Relaxed crystal structures

MgSeO4 (Cmcm), relaxed in r2SCAN:
{"group": "Cmcm", "cell": {"a": 5.439, "b": 8.191, "c": 6.49}, "sites": [["Mg", "4a", 0, 0, 0], ["Se", "4c", 0, 0.3517, 0.25], ["O", "8f", 0, 0.2442, 0.0396], ["O", "8g", 0.2477, 0.4721, 0.25]]}

Mg(IO3)2 (P21), relaxed in r2SCAN:
{"group": "P2_1", "cell": {"a": 5.495, "b": 5.15, "c": 9.438, "beta": 90.32}, "sites": [["Mg", "2a", 0.2325, 0, 0.2456], ["I", "2a", 0.2622, 0.5729, 0.5669], ["I", "2a", 0.2698, 0.0922, 0.8994], ["O", "2a", 0.0118, 0.233, 0.3725], ["O", "2a", 0.0888, 0.288, 0.7795], ["O", "2a", 0.1578, 0.2145, 0.0662], ["O", "2a", 0.3307, 0.7846, 0.4198], ["O", "2a", 0.45, 0.7769, 0.1078], ["O", "2a", 0.4717, 0.7215, 0.6919]]}

MgSO4 (Cmcm), relaxed in HSEsol:
{"group": "Cmcm", "cell": {"a": 5.145, "b": 7.867, "c": 6.45}, "sites": [["Mg", "4a", 0, 0, 0], ["S", "4c", 0, 0.3501, 0.25], ["O", "8f", 0, 0.2482, 0.0633], ["O", "8g", 0.2346, 0.4607, 0.25]]}

Mg2P2O7 (C2/m), relaxed in r2SCAN:
{"group": "C2/m", "cell": {"a": 6.451, "b": 8.274, "c": 4.5, "beta": 103.66}, "sites": [["Mg", "4g", 0, 0.3122, 0], ["P", "4i", 0.2199, 0, 0.4065], ["O", "2c", 0, 0, 0.5], ["O", "4i", 0.3813, 0, 0.7133], ["O", "8j", 0.2265, 0.1525, 0.2201]]}
